Relaxed structures: Pm-3m ScRh3(110) on P-3m1 Sb2Te(0001)

4 cells of ScRh3(110) on 5 of Sb2Te(0001), with [001] along [1-100]; the film is strained by −2.0% and −3.9% in the plane and +2.9% along its normal. The learned potential PET-MAD placed the film on the substrate, for up to three pairs of terminations. DFT then relaxed up to 6 Å on each side of the interface, with the rest of the substrate held and the rest of the film rigid, and the same atoms of each slab alone.

The interface (60 Rh, 30 Sb, 20 Sc and 15 Te atoms), relaxed in r2SCAN+rVV10:
125
Lattice="0 7.4751 0 -10.7893 -3.7375 0 0 0 43.2" pbc="T T F"
Te -6.473 -1.245 7.001
Te -8.631 2.493 7.001
Te -4.315 2.493 7.001
Te 0 2.493 7.001
Te -2.158 6.23 7.001
Sb -8.627 -2.487 8.68
Sb -10.785 1.25 8.68
Sb -6.469 1.25 8.68
Sb -2.153 1.25 8.68
Sb -4.311 4.988 8.68
Te -8.631 0.002 10.643
Te -4.315 0.002 10.643
Te 0.001 0.002 10.643
Te -6.473 3.739 10.643
Te -2.157 3.739 10.643
Sb -6.474 -1.246 12.562
Sb -8.632 2.492 12.562
Sb -4.316 2.492 12.562
Sb 0 2.492 12.562
Sb -2.158 6.229 12.562
Te -8.632 -2.492 14.253
Te -6.474 1.246 14.253
Te -2.158 1.246 14.253
Te -4.316 4.983 14.253
Te 0 4.983 14.253
Sb -8.632 0 16.804
Sb -4.316 0 16.804
Sb 0 0 16.804
Sb -6.474 3.737 16.804
Sb -2.158 3.737 16.804
Sb -4.306 2.474 18.332
Sb -0.017 2.471 18.33
Sb -6.483 -1.24 18.363
Sb -8.626 2.501 18.366
Sb -2.159 6.258 18.358
Sb -2.161 1.353 20.257
Sb -8.766 -2.41 20.398
Sb -6.359 1.317 20.392
Sb -10.425 1.193 21.149
Sb -4.689 4.944 21.146
Sb -4.226 0.105 22.02
Sb -0.103 0.089 22.024
Sb -8.022 -0.242 22.328
Sb -7.093 3.488 22.322
Sb -2.178 3.463 22.335
Rh -8.951 -2.376 23.355
Rh -6.187 -1.845 23.367
Rh -6.162 1.364 23.372
Rh -8.931 1.899 23.379
Rh -3.472 5.442 23.494
Rh -0.855 5.417 23.485
Rh -3.465 1.725 23.809
Rh -0.863 1.718 23.803
Sc -10.19 -0.165 24.906
Sc -4.925 3.581 24.9
Rh -7.571 -0.213 25.036
Rh -2.159 -0.232 25.029
Rh -7.541 3.532 25.037
Sc -4.836 -0.243 25.147
Sc -10.278 3.5 25.145
Rh -2.162 3.628 25.105
Rh -8.905 -2.066 26.399
Rh -6.223 -2.075 26.431
Rh -8.893 1.662 26.422
Rh -6.212 1.67 26.393
Rh -3.527 1.711 26.483
Rh -0.801 1.708 26.486
Rh -3.522 5.385 26.468
Rh -0.801 5.385 26.468
Rh -10.246 -0.203 27.84
Sc -7.555 -0.198 27.832
Sc -2.162 -0.194 27.8
Sc -7.56 3.539 27.832
Rh -4.867 3.53 27.84
Rh -4.86 -0.193 27.881
Rh -10.254 3.544 27.878
Sc -2.162 3.545 27.881
Rh -8.905 -2.067 29.251
Rh -6.207 -2.068 29.25
Rh -8.905 1.671 29.251
Rh -6.207 1.67 29.25
Rh -3.51 1.671 29.251
Rh -0.812 1.67 29.25
Rh -3.51 5.408 29.251
Rh -0.812 5.407 29.25
Sc -10.254 -0.199 30.666
Rh -7.557 -0.199 30.666
Sc -4.859 -0.199 30.666
Rh -2.162 -0.199 30.666
Sc -10.254 3.539 30.666
Rh -7.557 3.538 30.666
Sc -4.859 3.539 30.666
Rh -2.162 3.538 30.666
Rh -8.912 -2.067 32.064
Rh -6.2 -2.068 32.066
Rh -8.912 1.67 32.064
Rh -6.2 1.67 32.066
Rh -3.517 1.67 32.064
Rh -0.805 1.669 32.066
Rh -3.517 5.408 32.064
Rh -0.805 5.407 32.066
Rh -10.252 -0.201 33.528
Sc -7.556 -0.198 33.45
Rh -4.857 -0.201 33.528
Sc -2.161 -0.198 33.45
Rh -10.252 3.537 33.528
Sc -7.556 3.54 33.45
Rh -4.857 3.537 33.528
Sc -2.161 3.54 33.45
Rh -8.889 -2.069 34.903
Rh -6.218 -2.067 34.902
Rh -8.889 1.669 34.903
Rh -6.218 1.67 34.902
Rh -3.495 1.669 34.903
Rh -0.823 1.67 34.902
Rh -3.495 5.406 34.903
Rh -0.823 5.408 34.902
Sc -10.248 -0.199 36.246
Rh -7.551 -0.2 36.224
Sc -4.853 -0.199 36.246
Rh -2.157 -0.2 36.224
Sc -10.248 3.538 36.246
Rh -7.551 3.538 36.224
Sc -4.853 3.538 36.246
Rh -2.157 3.538 36.224

The strained slab of Pm-3m ScRh3(110) alone (60 Rh and 20 Sc atoms), relaxed in r2SCAN+rVV10:
80
Lattice="0 7.4751 0 -10.7893 -3.7375 0 0 0 25.6" pbc="T T F"
Rh -8.889 -2.055 6.547
Rh -6.219 -2.062 6.546
Rh -8.889 1.684 6.547
Rh -6.22 1.674 6.546
Rh -3.495 1.682 6.547
Rh -0.825 1.673 6.546
Rh -3.495 5.422 6.547
Rh -0.825 5.413 6.546
Sc -10.252 -0.189 7.846
Rh -7.554 -0.19 7.802
Sc -4.857 -0.189 7.848
Rh -2.159 -0.19 7.803
Sc -10.251 3.548 7.848
Rh -7.553 3.548 7.802
Sc -4.856 3.548 7.846
Rh -2.159 3.548 7.801
Rh -8.915 -2.056 9.244
Rh -6.194 -2.061 9.244
Rh -8.915 1.681 9.244
Rh -6.194 1.677 9.244
Rh -3.52 1.681 9.244
Rh -0.799 1.677 9.244
Rh -3.52 5.418 9.244
Rh -0.799 5.415 9.244
Sc -7.554 -0.189 10.628
Sc -2.16 -0.189 10.628
Sc -7.555 3.548 10.628
Sc -2.16 3.548 10.628
Rh -10.252 -0.19 10.667
Rh -4.857 -0.19 10.667
Rh -10.252 3.548 10.667
Rh -4.857 3.548 10.667
Rh -8.904 -2.058 12.052
Rh -6.206 -2.059 12.052
Rh -8.904 1.68 12.052
Rh -6.206 1.679 12.052
Rh -3.509 1.68 12.052
Rh -0.811 1.679 12.052
Rh -3.509 5.418 12.052
Rh -0.811 5.416 12.052
Sc -10.252 -0.19 13.468
Rh -7.555 -0.19 13.467
Sc -4.858 -0.19 13.468
Rh -2.16 -0.19 13.467
Sc -10.252 3.548 13.468
Rh -7.555 3.547 13.467
Sc -4.858 3.548 13.468
Rh -2.16 3.547 13.467
Rh -8.91 -2.058 14.866
Rh -6.199 -2.059 14.867
Rh -8.91 1.679 14.866
Rh -6.199 1.679 14.867
Rh -3.515 1.679 14.866
Rh -0.804 1.679 14.867
Rh -3.515 5.417 14.866
Rh -0.804 5.416 14.867
Rh -10.25 -0.192 16.329
Sc -7.554 -0.188 16.252
Rh -4.856 -0.192 16.329
Sc -2.16 -0.188 16.252
Rh -10.25 3.546 16.329
Sc -7.554 3.549 16.252
Rh -4.856 3.546 16.329
Sc -2.16 3.549 16.252
Rh -8.888 -2.06 17.704
Rh -6.216 -2.058 17.703
Rh -8.888 1.678 17.704
Rh -6.216 1.68 17.703
Rh -3.493 1.678 17.704
Rh -0.822 1.68 17.703
Rh -3.493 5.415 17.704
Rh -0.822 5.417 17.703
Sc -10.246 -0.19 19.047
Rh -7.55 -0.191 19.025
Sc -4.852 -0.19 19.047
Rh -2.155 -0.191 19.025
Sc -10.246 3.547 19.047
Rh -7.55 3.547 19.025
Sc -4.852 3.547 19.047
Rh -2.155 3.547 19.025

The interface (60 Rh, 30 Sb, 20 Sc and 15 Te atoms), relaxed in r2SCAN+rVV10:
125
Lattice="0 7.4751 0 -10.7893 -3.7375 0 0 0 43.2" pbc="T T F"
Sb -10.785 -3.735 6.759
Sb -8.627 0.003 6.759
Sb -4.311 0.003 6.759
Sb -6.469 3.74 6.759
Sb -2.154 3.74 6.759
Sb -10.784 -1.238 8.275
Sb -6.468 -1.238 8.275
Sb -8.626 2.5 8.275
Sb -4.31 2.499 8.275
Sb -2.152 6.237 8.275
Sb -8.635 -2.494 10.576
Sb -6.477 1.243 10.576
Sb -2.162 1.243 10.576
Sb -4.319 4.981 10.576
Sb -0.004 4.981 10.576
Sb -8.632 0 12.09
Sb -4.316 0 12.09
Sb 0 0 12.09
Sb -6.474 3.737 12.09
Sb -2.158 3.737 12.09
Te -6.474 -1.246 14.641
Te -8.632 2.492 14.641
Te -4.316 2.492 14.641
Te 0 2.492 14.641
Te -2.158 6.229 14.641
Sb -8.632 -2.492 16.332
Sb -6.474 1.246 16.332
Sb -2.158 1.246 16.332
Sb -4.316 4.983 16.332
Sb 0 4.983 16.332
Te 0 7.471 18.097
Te -4.253 -0.005 18.264
Te -6.545 3.732 18.267
Te -8.661 -0.061 18.356
Te -2.134 3.683 18.364
Sb -6.452 -1.137 19.813
Sb -4.335 2.608 19.821
Sb -8.917 2.366 20.771
Sb -1.889 6.14 20.767
Sb -0.004 1.269 21.847
Te -6.691 1.107 22.067
Te -4.121 4.847 22.057
Te -7.649 -2.591 22.393
Te -3.151 1.143 22.39
Te -0.02 4.706 22.615
Rh -9.451 3.22 23.374
Rh -1.351 6.962 23.384
Rh -9.447 -1.12 23.68
Rh -1.351 2.621 23.669
Rh -4.145 -0.756 23.902
Rh -6.71 -0.735 23.947
Rh -6.654 2.985 23.902
Rh -4.088 3.003 23.941
Sc -8.145 1.128 25.092
Sc -2.651 4.862 25.09
Rh -0.002 4.845 25.162
Rh -0.003 0.975 25.278
Rh -5.385 1.116 25.288
Rh -5.41 4.85 25.289
Sc -8.109 -2.707 25.386
Sc -2.687 1.038 25.387
Rh -9.456 -0.759 26.611
Rh -1.337 2.984 26.614
Rh -6.776 -0.75 26.68
Rh -4.027 -0.825 26.689
Rh -9.463 2.892 26.69
Rh -6.771 2.914 26.691
Rh -4.015 2.988 26.678
Rh -1.332 6.633 26.681
Sc -5.375 1.076 28.04
Sc -0.003 1.091 28.017
Sc -5.419 4.812 28.04
Rh -8.107 -2.655 28.098
Rh -8.095 1.058 28.078
Rh -2.686 1.082 28.098
Rh -2.7 4.8 28.076
Sc -0.003 4.785 28.083
Rh -9.442 -0.797 29.472
Rh -6.745 -0.796 29.472
Rh -4.047 -0.797 29.472
Rh -9.442 2.94 29.472
Rh -6.745 2.941 29.472
Rh -4.047 2.94 29.472
Rh -1.35 2.941 29.472
Rh -1.35 6.679 29.472
Sc -8.094 -2.666 30.888
Sc -8.094 1.071 30.888
Rh -5.397 1.071 30.887
Sc -2.699 1.071 30.888
Rh -0.002 1.071 30.887
Rh -5.397 4.808 30.887
Sc -2.699 4.809 30.888
Rh -0.002 4.808 30.887
Rh -9.435 -0.798 32.287
Rh -6.752 -0.797 32.286
Rh -4.04 -0.798 32.287
Rh -9.435 2.94 32.287
Rh -6.752 2.941 32.286
Rh -4.04 2.94 32.287
Rh -1.357 2.941 32.286
Rh -1.357 6.678 32.286
Rh -8.092 -2.668 33.749
Rh -8.092 1.07 33.749
Sc -5.396 1.073 33.672
Rh -2.697 1.07 33.749
Sc -0.001 1.073 33.672
Sc -5.396 4.81 33.672
Rh -2.697 4.807 33.749
Sc -0.001 4.81 33.672
Rh -9.453 -0.797 35.123
Rh -6.73 -0.798 35.124
Rh -4.058 -0.797 35.123
Rh -9.453 2.941 35.123
Rh -6.73 2.939 35.124
Rh -4.058 2.941 35.123
Rh -1.335 2.939 35.124
Rh -1.335 6.677 35.124
Rh -10.786 -2.667 36.445
Rh -10.786 1.071 36.445
Rh -5.391 1.071 36.445
Rh -5.391 4.808 36.445
Sc -8.088 -2.666 36.467
Sc -8.088 1.071 36.467
Sc -2.693 1.071 36.467
Sc -2.693 4.809 36.467

The interface (60 Rh, 30 Sb, 20 Sc and 15 Te atoms), relaxed in r2SCAN+rVV10:
125
Lattice="0 7.4751 0 -10.7893 -3.7375 0 0 0 43.2" pbc="T T F"
Te -6.473 -1.245 6.843
Te -8.631 2.493 6.843
Te -4.315 2.493 6.843
Te 0 2.493 6.843
Te -2.158 6.23 6.843
Sb -8.627 -2.487 8.522
Sb -10.785 1.25 8.522
Sb -6.469 1.25 8.522
Sb -2.153 1.25 8.522
Sb -4.311 4.988 8.522
Te -8.631 0.002 10.485
Te -4.315 0.002 10.485
Te 0.001 0.002 10.485
Te -6.473 3.739 10.485
Te -2.157 3.739 10.485
Sb -6.474 -1.246 12.404
Sb -8.632 2.492 12.404
Sb -4.316 2.492 12.404
Sb 0 2.492 12.404
Sb -2.158 6.229 12.404
Te -8.632 -2.492 14.095
Te -6.474 1.246 14.095
Te -2.158 1.246 14.095
Te -4.316 4.983 14.095
Te 0 4.983 14.095
Sb -8.632 0 16.646
Sb -4.316 0 16.646
Sb 0 0 16.646
Sb -6.474 3.737 16.646
Sb -2.158 3.737 16.646
Sb -6.464 -1.241 18.109
Sb -8.641 2.484 18.199
Sb -4.325 2.493 18.183
Sb -0.055 2.497 18.195
Sb -2.122 6.225 18.221
Sb -10.634 1.231 20.395
Sb -2.451 1.195 20.442
Sb -8.462 -1.163 20.692
Sb -5.002 5.167 20.985
Sb -6.117 0.507 21.055
Sb -7.464 3.495 21.383
Sb -0.045 0.056 21.734
Sb -2.165 3.708 21.82
Rh -8.946 -2.38 23.05
Sb -3.562 0.177 23.141
Rh -3.773 5.12 23.295
Sb -9.065 0.133 23.365
Sc -6.339 -1.287 23.797
Rh -9.029 2.601 23.822
Sc -6.248 2.459 23.916
Rh -3.554 2.587 23.982
Sc -0.765 2.34 24.093
Sc -1.105 6.077 24.067
Rh -4.972 0.623 25.347
Rh -7.66 4.377 25.31
Rh -10.337 -3.197 25.373
Rh -2.255 0.621 25.409
Rh -7.613 0.657 25.398
Rh -5.004 4.364 25.43
Rh -10.406 0.668 25.465
Rh -2.295 4.315 25.46
Sc -9.018 -1.272 26.704
Rh -6.327 -1.236 26.697
Sc -3.631 -1.245 26.741
Sc -8.986 2.503 26.79
Rh -6.317 2.514 26.777
Sc -3.641 2.464 26.817
Rh -0.905 2.47 26.812
Rh -0.94 6.248 26.833
Rh -10.355 -3.12 28.21
Rh -10.348 0.609 28.214
Rh -7.681 0.603 28.197
Rh -4.977 0.61 28.208
Rh -2.293 0.614 28.227
Rh -7.68 4.368 28.2
Rh -4.962 4.367 28.212
Rh -2.286 4.357 28.22
Rh -9.021 -1.252 29.61
Sc -6.324 -1.251 29.61
Rh -3.626 -1.252 29.61
Rh -9.021 2.486 29.61
Sc -6.324 2.486 29.61
Rh -3.626 2.486 29.61
Sc -0.929 2.486 29.61
Sc -0.929 6.224 29.61
Rh -10.369 -3.12 31.025
Rh -10.369 0.617 31.025
Rh -7.672 0.619 31.026
Rh -4.974 0.617 31.025
Rh -2.278 0.619 31.026
Rh -7.672 4.356 31.026
Rh -4.974 4.355 31.025
Rh -2.278 4.356 31.026
Rh -6.322 -1.253 32.413
Sc -9.02 -1.248 32.427
Sc -3.625 -1.248 32.427
Sc -9.02 2.489 32.427
Rh -6.322 2.485 32.413
Sc -3.625 2.489 32.427
Rh -0.927 2.485 32.413
Rh -0.927 6.223 32.413
Rh -10.376 -3.119 33.826
Rh -10.376 0.619 33.826
Rh -7.662 0.618 33.825
Rh -4.981 0.619 33.826
Rh -2.268 0.618 33.825
Rh -7.662 4.355 33.825
Rh -4.981 4.356 33.826
Rh -2.268 4.355 33.825
Sc -6.321 -1.249 35.22
Sc -6.321 2.489 35.22
Sc -0.926 2.489 35.22
Sc -0.926 6.226 35.22
Rh -9.02 -1.253 35.264
Rh -3.625 -1.253 35.264
Rh -9.02 2.484 35.264
Rh -3.625 2.484 35.264
Rh -10.34 -3.123 36.524
Rh -10.34 0.614 36.524
Rh -7.696 0.617 36.523
Rh -4.946 0.614 36.524
Rh -2.301 0.617 36.523
Rh -7.696 4.355 36.523
Rh -4.946 4.352 36.524
Rh -2.301 4.355 36.523

The strained slab of Pm-3m ScRh3(110) alone (60 Rh and 20 Sc atoms), relaxed in r2SCAN+rVV10:
80
Lattice="0 7.4751 0 -10.7893 -3.7375 0 0 0 25.6" pbc="T T F"
Rh -9.178 -1.374 6.567
Sc -6.481 -1.374 6.569
Rh -9.178 2.363 6.567
Sc -6.48 2.363 6.569
Rh -3.784 2.363 6.567
Sc -1.087 2.363 6.569
Rh -3.784 6.101 6.567
Sc -1.085 6.101 6.569
Rh -10.515 -3.236 7.877
Rh -10.515 0.502 7.878
Rh -7.842 0.487 7.878
Rh -5.12 0.502 7.878
Rh -2.447 0.487 7.878
Rh -7.842 4.224 7.878
Rh -5.12 4.239 7.877
Rh -2.447 4.225 7.878
Sc -9.179 -1.374 9.326
Rh -6.481 -1.375 9.274
Sc -9.179 2.364 9.326
Rh -6.482 2.363 9.274
Sc -3.784 2.363 9.326
Rh -1.087 2.363 9.274
Sc -3.784 6.101 9.327
Rh -1.087 6.1 9.274
Rh -10.532 -3.241 10.736
Rh -10.532 0.497 10.736
Rh -7.826 0.492 10.736
Rh -5.138 0.497 10.736
Rh -2.432 0.492 10.736
Rh -7.826 4.229 10.736
Rh -5.138 4.234 10.736
Rh -2.432 4.229 10.736
Rh -9.18 -1.375 12.136
Sc -6.483 -1.374 12.136
Rh -9.18 2.363 12.136
Sc -6.483 2.363 12.136
Rh -3.785 2.363 12.136
Sc -1.088 2.363 12.136
Rh -3.785 6.1 12.136
Sc -1.088 6.101 12.136
Rh -10.528 -3.243 13.551
Rh -10.528 0.494 13.551
Rh -7.831 0.496 13.551
Rh -5.133 0.494 13.551
Rh -2.437 0.496 13.551
Rh -7.831 4.233 13.551
Rh -5.133 4.232 13.551
Rh -2.437 4.233 13.551
Rh -6.481 -1.376 14.938
Rh -6.481 2.362 14.938
Rh -1.086 2.362 14.938
Rh -1.086 6.099 14.938
Sc -9.178 -1.371 14.953
Sc -9.178 2.366 14.953
Sc -3.784 2.366 14.953
Sc -3.784 6.104 14.953
Rh -10.535 -3.242 16.352
Rh -10.535 0.496 16.352
Rh -7.821 0.495 16.351
Rh -5.14 0.496 16.352
Rh -2.426 0.495 16.351
Rh -7.821 4.232 16.351
Rh -5.14 4.233 16.352
Rh -2.426 4.232 16.351
Sc -6.48 -1.372 17.746
Sc -6.48 2.366 17.746
Sc -1.085 2.366 17.746
Sc -1.085 6.103 17.746
Rh -9.179 -1.376 17.79
Rh -9.179 2.361 17.79
Rh -3.784 2.361 17.79
Rh -3.784 6.099 17.79
Rh -10.499 -3.246 19.05
Rh -10.499 0.491 19.05
Rh -7.855 0.494 19.049
Rh -5.104 0.491 19.05
Rh -2.46 0.494 19.049
Rh -7.855 4.232 19.049
Rh -5.104 4.229 19.05
Rh -2.46 4.232 19.049
